Pd3Co2CuIn6 (R-3)

This crystal was modelled from PdAuIn2 (P-3m1; itself a constructed crystal) by replacing 33.3% of the Au by Cu in an ordered pattern, then replacing Au by Co.

How was it computed?
The geometry is from r2SCAN (500 eV cutoff) under symmetry constraints. Values from the hybrid HSE06 and PBEsol follow a separate relaxation.

Computing times, on virtual CPUs of a shared AMD EPYC server
Method | k-points | One run
r2SCAN | 5×5×5 | 88 s on 1 CPU
PBEsol | 5×5×5 | 50 s on 1 CPU
r2SCAN (second run) | 5×5×5 | 1.9 min on 2 CPUs
HSE06 | 5×5×5 | 86 s on 8 CPUs
One run is the wall time to compute the 12-atom cell from scratch, at fixed geometry with those k-points, plus any analysis of its bands, orbitals and charges, which differs between methods.

The properties listed below are for a state with no moment on Co. HSE06 tends to make a metal's bands too wide and its moments too large, so a GGA is often nearer to measurement. The density of states is a broadened average over interpolated bands, and can be 20% or more from the value at the Fermi level itself.

Where are the atoms?
The crystal is trigonal (R-3). Its primitive cell in POSCAR format:
Pd3Co2CuIn6
1.0
2.0078 3.4775 -5.4136
2.0078 -3.4775 -5.4136
-4.0155 0 -5.4136
Pd In Cu Co
3 6 1 2
Direct
0.9962 0.9962 0.9962
0.3333 0.3333 0.3333
0.6705 0.6705 0.6705
0.5671 0.909 0.2547
0.909 0.2547 0.5671
0.2547 0.5671 0.909
0.7577 0.4119 0.0996
0.0996 0.7577 0.4119
0.4119 0.0996 0.7577
0.8333 0.8333 0.8333
0.1657 0.1657 0.1657
0.501 0.501 0.501

What does the calculation predict?
Property | Method and value
Formation energy (eV/atom) | r2SCAN gives −0.091, HSE06 gives −0.064, PBEsol gives −0.093
Volume per atom (Å³) | r2SCAN gives 18.90, HSE06 gives 18.94, PBEsol gives 18.56
Bulk modulus (GPa) | PBEsol gives 106
Density of states within 0.4 eV of E_F (states/eV per atom) | r2SCAN gives 0.55, HSE06 gives 0.37, PBEsol gives 0.61
Shear modulus (GPa) | PBEsol gives 20

It has no band gap in r2SCAN. It has none in HSE06 either.

What is known of its stability?
At 0 K, r2SCAN finds no imaginary vibration at the zone centre.